Relaxed structures from a DFT study of RhO(EtCp) adsorbed on Rh(111)

They can include metastable forms and reference structures, such as a clean host or a free molecule. Learned potentials proposed many of the starting structures, and made any amorphous part.

A slab (C7H9ORh65), relaxed in rev-vdW-DF2 with the first 32 atoms held:
82
Lattice="10.7803 0 0 -5.3901 9.336 0 0 0 25" pbc="T T F"
Rh 0 1.556 6
Rh 2.695 1.556 6
Rh 5.39 1.556 6
Rh 8.085 1.556 6
Rh -1.347 3.89 6
Rh 1.347 3.89 6
Rh 4.043 3.89 6
Rh 6.738 3.89 6
Rh -2.695 6.224 6
Rh 0 6.224 6
Rh 2.695 6.224 6
Rh 5.39 6.224 6
Rh -4.043 8.558 6
Rh -1.348 8.558 6
Rh 1.348 8.558 6
Rh 4.043 8.558 6
Rh 1.347 0.778 8.2
Rh 4.043 0.778 8.2
Rh 6.738 0.778 8.2
Rh 9.433 0.778 8.2
Rh 0 3.112 8.2
Rh 2.695 3.112 8.2
Rh 5.39 3.112 8.2
Rh 8.085 3.112 8.2
Rh -1.347 5.446 8.2
Rh 1.347 5.446 8.2
Rh 4.043 5.446 8.2
Rh 6.738 5.446 8.2
Rh -2.695 7.78 8.2
Rh 0 7.78 8.2
Rh 2.695 7.78 8.2
Rh 5.39 7.78 8.2
Rh 2.692 0.002 10.364
Rh 5.389 0.008 10.366
Rh 8.08 0.008 10.362
Rh 10.774 0.004 10.364
Rh 1.343 2.336 10.367
Rh 4.058 2.323 10.393
Rh 6.733 2.336 10.36
Rh 9.411 2.324 10.396
Rh -0.01 4.664 10.364
Rh 2.696 4.662 10.364
Rh 5.386 4.668 10.358
Rh 8.082 4.666 10.367
Rh -1.351 7.01 10.363
Rh 1.343 7.021 10.385
Rh 4.035 7.009 10.364
Rh 6.734 7.006 10.362
Rh 0 1.558 12.54
Rh 2.683 1.561 12.538
Rh -1.345 3.899 12.538
Rh 1.339 3.893 12.534
Rh 4.022 3.907 12.534
Rh 6.726 3.979 12.523
Rh -2.694 6.234 12.53
Rh -0.004 6.222 12.526
Rh 2.689 6.222 12.529
Rh 5.379 6.236 12.526
Rh -1.39 8.548 12.529
Rh 4.073 8.541 12.532
Rh -4.047 8.569 12.533
Rh 5.341 1.581 12.638
Rh 8.126 1.562 12.628
Rh 1.346 8.49 12.566
O 6.724 0.793 13.908
Rh 6.758 2.647 14.724
H 3.51 1.804 15.396
H 3.784 4.333 15.352
H 6.264 5.458 15.352
H -2.042 4.463 15.814
C 6.49 4.506 15.831
C 7.799 3.983 16.08
H 2.151 2.656 16.158
C 3.225 2.439 16.252
C 5.515 3.558 16.307
C 4.03 3.737 16.251
C 7.646 2.706 16.726
C 6.246 2.451 16.865
H 8.454 2.044 17.029
H 3.734 4.363 17.115
H 3.375 1.862 17.177
H 5.804 1.546 17.275

A slab (C7H9ORh65), relaxed in rev-vdW-DF2 with the first 32 atoms held:
82
Lattice="10.7803 0 0 -5.3901 9.336 0 0 0 25" pbc="T T F"
Rh 0 1.556 6
Rh 2.695 1.556 6
Rh 5.39 1.556 6
Rh 8.085 1.556 6
Rh -1.347 3.89 6
Rh 1.347 3.89 6
Rh 4.043 3.89 6
Rh 6.738 3.89 6
Rh -2.695 6.224 6
Rh 0 6.224 6
Rh 2.695 6.224 6
Rh 5.39 6.224 6
Rh -4.043 8.558 6
Rh -1.348 8.558 6
Rh 1.348 8.558 6
Rh 4.043 8.558 6
Rh 1.347 0.778 8.2
Rh 4.043 0.778 8.2
Rh 6.738 0.778 8.2
Rh 9.433 0.778 8.2
Rh 0 3.112 8.2
Rh 2.695 3.112 8.2
Rh 5.39 3.112 8.2
Rh 8.085 3.112 8.2
Rh -1.347 5.446 8.2
Rh 1.347 5.446 8.2
Rh 4.043 5.446 8.2
Rh 6.738 5.446 8.2
Rh -2.695 7.78 8.2
Rh 0 7.78 8.2
Rh 2.695 7.78 8.2
Rh 5.39 7.78 8.2
Rh 8.092 0.001 10.366
Rh 1.345 2.336 10.364
Rh 4.034 2.332 10.363
Rh 6.737 2.344 10.363
Rh 9.429 2.337 10.367
Rh -2.697 4.693 10.396
Rh -0.006 4.672 10.363
Rh 2.69 4.67 10.362
Rh 5.39 4.672 10.365
Rh -1.356 7.003 10.361
Rh 1.339 7.005 10.364
Rh 4.042 7.006 10.362
Rh 6.734 7.006 10.36
Rh -5.373 9.329 10.393
Rh -2.703 9.333 10.367
Rh -0.018 9.329 10.385
Rh -0.01 1.564 12.538
Rh 2.683 1.599 12.529
Rh 5.389 1.56 12.526
Rh 8.078 1.561 12.534
Rh -1.349 3.89 12.539
Rh 1.336 3.889 12.533
Rh 4.034 3.884 12.527
Rh 6.731 3.881 12.533
Rh 0.029 6.206 12.531
Rh 2.68 6.227 12.529
Rh 5.308 6.189 12.522
Rh 1.347 8.564 12.53
Rh 4.02 8.567 12.539
Rh -2.684 6.188 12.625
Rh -4.089 8.592 12.639
Rh -1.29 8.592 12.566
O -2.72 7.785 13.907
Rh 6.479 6.812 14.724
H 6.803 3.401 15.41
H -1.76 4.631 15.356
H 4.477 4.785 15.362
C 5.119 5.527 15.837
H 3.851 7.384 15.797
C 4.785 6.899 16.073
H -1.645 3.061 16.18
C -2.089 4.065 16.243
C 7.168 3.97 16.285
C 6.455 5.286 16.323
C 5.911 7.519 16.718
C 6.929 6.526 16.876
H -4.799 8.564 17.012
H -1.681 4.559 17.138
H 6.852 3.392 17.174
H -2.86 6.696 17.288

A slab (C7H9ORh65), relaxed in rev-vdW-DF2 with the first 32 atoms held:
82
Lattice="10.7803 0 0 -5.3901 9.336 0 0 0 25" pbc="T T F"
Rh 0 1.556 6
Rh 2.695 1.556 6
Rh 5.39 1.556 6
Rh 8.085 1.556 6
Rh -1.347 3.89 6
Rh 1.347 3.89 6
Rh 4.043 3.89 6
Rh 6.738 3.89 6
Rh -2.695 6.224 6
Rh 0 6.224 6
Rh 2.695 6.224 6
Rh 5.39 6.224 6
Rh -4.043 8.558 6
Rh -1.348 8.558 6
Rh 1.348 8.558 6
Rh 4.043 8.558 6
Rh 1.347 0.778 8.2
Rh 4.043 0.778 8.2
Rh 6.738 0.778 8.2
Rh 9.433 0.778 8.2
Rh 0 3.112 8.2
Rh 2.695 3.112 8.2
Rh 5.39 3.112 8.2
Rh 8.085 3.112 8.2
Rh -1.347 5.446 8.2
Rh 1.347 5.446 8.2
Rh 4.043 5.446 8.2
Rh 6.738 5.446 8.2
Rh -2.695 7.78 8.2
Rh 0 7.78 8.2
Rh 2.695 7.78 8.2
Rh 5.39 7.78 8.2
Rh -0.002 0.003 10.367
Rh 2.692 0.002 10.36
Rh 5.395 0.004 10.36
Rh 8.089 0.005 10.373
Rh -1.356 2.348 10.376
Rh 1.339 2.336 10.364
Rh 4.04 2.337 10.365
Rh 6.733 2.353 10.393
Rh -0.011 4.671 10.368
Rh 2.693 4.668 10.366
Rh 5.388 4.67 10.363
Rh 8.073 4.678 10.364
Rh -1.346 7.004 10.354
Rh 1.349 7.003 10.363
Rh 4.062 6.99 10.394
Rh 6.725 6.999 10.372
Rh 5.378 1.538 12.532
Rh 8.081 1.548 12.54
Rh -0.012 1.557 12.537
Rh 2.684 1.555 12.532
Rh 1.328 3.891 12.529
Rh 3.985 3.868 12.523
Rh 0.017 6.238 12.525
Rh 2.685 6.227 12.534
Rh -2.67 6.302 12.518
Rh 4.053 8.547 12.54
Rh -4.044 8.588 12.533
Rh -1.342 8.569 12.529
Rh 1.352 8.559 12.534
Rh 6.703 3.84 12.646
Rh -1.337 3.889 12.561
Rh 5.402 6.225 12.645
O 6.119 5.053 14.125
Rh -2.715 4.915 14.654
H 0.047 5.697 15.261
H -3.847 7.964 15.319
H -1.315 8.019 15.432
H -0.624 3.102 15.643
C -0.863 5.337 15.742
C -1.213 3.962 15.953
H 2.151 0.051 16.195
C -3.313 8.291 16.228
C -1.91 6.168 16.281
C -1.921 7.665 16.286
C 8.316 3.926 16.654
C -2.895 5.274 16.835
H 7.772 3.032 16.948
H -3.926 8.018 17.1
H -1.393 8.008 17.197
H 6.937 5.578 17.272

A slab (C7H9ORh65), relaxed in rev-vdW-DF2 with the first 32 atoms held:
82
Lattice="10.7803 0 0 -5.3901 9.336 0 0 0 25" pbc="T T F"
Rh 0 1.556 6
Rh 2.695 1.556 6
Rh 5.39 1.556 6
Rh 8.085 1.556 6
Rh -1.347 3.89 6
Rh 1.347 3.89 6
Rh 4.043 3.89 6
Rh 6.738 3.89 6
Rh -2.695 6.224 6
Rh 0 6.224 6
Rh 2.695 6.224 6
Rh 5.39 6.224 6
Rh -4.043 8.558 6
Rh -1.348 8.558 6
Rh 1.348 8.558 6
Rh 4.043 8.558 6
Rh 1.347 0.778 8.2
Rh 4.043 0.778 8.2
Rh 6.738 0.778 8.2
Rh 9.433 0.778 8.2
Rh 0 3.112 8.2
Rh 2.695 3.112 8.2
Rh 5.39 3.112 8.2
Rh 8.085 3.112 8.2
Rh -1.347 5.446 8.2
Rh 1.347 5.446 8.2
Rh 4.043 5.446 8.2
Rh 6.738 5.446 8.2
Rh -2.695 7.78 8.2
Rh 0 7.78 8.2
Rh 2.695 7.78 8.2
Rh 5.39 7.78 8.2
Rh 8.092 0.001 10.365
Rh 1.344 2.335 10.364
Rh 4.034 2.332 10.363
Rh 6.737 2.343 10.362
Rh 9.429 2.337 10.367
Rh -2.697 4.693 10.396
Rh -0.006 4.672 10.363
Rh 2.69 4.67 10.362
Rh 5.389 4.672 10.364
Rh -1.357 7.003 10.361
Rh 1.338 7.005 10.364
Rh 4.041 7.006 10.362
Rh 6.733 7.006 10.36
Rh -5.373 9.329 10.393
Rh -2.703 9.333 10.368
Rh -0.018 9.329 10.385
Rh -0.01 1.563 12.538
Rh 2.683 1.599 12.53
Rh 5.389 1.559 12.526
Rh 8.078 1.561 12.534
Rh -1.35 3.889 12.539
Rh 1.336 3.889 12.533
Rh 4.034 3.883 12.527
Rh 6.73 3.881 12.532
Rh 0.029 6.206 12.532
Rh 2.68 6.227 12.529
Rh 5.308 6.188 12.522
Rh 1.346 8.564 12.53
Rh 4.02 8.567 12.54
Rh -2.684 6.187 12.626
Rh -4.089 8.591 12.641
Rh -1.29 8.591 12.566
O -2.72 7.784 13.909
Rh 6.479 6.812 14.725
H 6.632 3.381 15.332
H 4.371 4.886 15.348
H -1.856 4.48 15.354
C 5.058 5.581 15.828
H 3.895 7.506 15.838
H 8.924 2.877 16.119
C 4.803 6.965 16.095
C -2.237 3.904 16.215
C 7.017 3.903 16.229
C 6.383 5.257 16.294
C 5.969 7.509 16.738
C 6.933 6.459 16.863
H 6.65 3.32 17.095
H -1.815 4.338 17.134
H -4.68 8.542 17.05
H -2.844 6.564 17.269

A slab (C7H9ORh65), relaxed in rev-vdW-DF2 with the first 32 atoms held:
82
Lattice="10.7803 0 0 -5.3901 9.336 0 0 0 25" pbc="T T F"
Rh 0 1.556 6
Rh 2.695 1.556 6
Rh 5.39 1.556 6
Rh 8.085 1.556 6
Rh -1.347 3.89 6
Rh 1.347 3.89 6
Rh 4.043 3.89 6
Rh 6.738 3.89 6
Rh -2.695 6.224 6
Rh 0 6.224 6
Rh 2.695 6.224 6
Rh 5.39 6.224 6
Rh -4.043 8.558 6
Rh -1.348 8.558 6
Rh 1.348 8.558 6
Rh 4.043 8.558 6
Rh 1.347 0.778 8.2
Rh 4.043 0.778 8.2
Rh 6.738 0.778 8.2
Rh 9.433 0.778 8.2
Rh 0 3.112 8.2
Rh 2.695 3.112 8.2
Rh 5.39 3.112 8.2
Rh 8.085 3.112 8.2
Rh -1.347 5.446 8.2
Rh 1.347 5.446 8.2
Rh 4.043 5.446 8.2
Rh 6.738 5.446 8.2
Rh -2.695 7.78 8.2
Rh 0 7.78 8.2
Rh 2.695 7.78 8.2
Rh 5.39 7.78 8.2
Rh 2.692 0.003 10.362
Rh 5.387 0.005 10.362
Rh 8.074 0.002 10.37
Rh 10.774 0.006 10.361
Rh 1.347 2.345 10.361
Rh 4.051 2.329 10.39
Rh 6.736 2.327 10.372
Rh 9.427 2.342 10.356
Rh -0.002 4.676 10.359
Rh 2.699 4.677 10.37
Rh 5.395 4.663 10.377
Rh 8.077 4.666 10.37
Rh -1.353 7.009 10.364
Rh 1.344 7.033 10.393
Rh 4.038 7.009 10.367
Rh 6.729 7.004 10.364
Rh 0.002 1.566 12.53
Rh 2.659 1.568 12.53
Rh 8.152 1.559 12.549
Rh -1.333 3.909 12.525
Rh 1.343 3.908 12.529
Rh 4.024 3.903 12.539
Rh -2.709 6.22 12.526
Rh -0.006 6.229 12.528
Rh 5.379 6.227 12.535
Rh 2.681 6.252 12.54
Rh -1.406 8.534 12.522
Rh -4.058 8.557 12.527
Rh 4.057 8.56 12.536
Rh 5.312 1.559 12.629
Rh 6.737 3.906 12.56
Rh 1.353 8.581 12.638
O 6.043 0.429 14.116
Rh 6.814 2.207 14.67
H -0.905 3.894 15.032
H -0.57 1.378 15.2
H 7.383 5.06 15.29
C 7.2 4.094 15.759
H 0.805 2.301 15.85
C -0.258 2.067 16.006
C -1.094 3.342 15.977
H 4.96 4.068 15.991
C 8.212 3.142 16.125
C 5.918 3.581 16.16
C 7.534 2.027 16.735
C 6.127 2.309 16.77
H -0.766 4.027 16.782
H -0.352 1.534 16.965
H 8.011 1.122 17.104
H 5.351 1.644 17.14
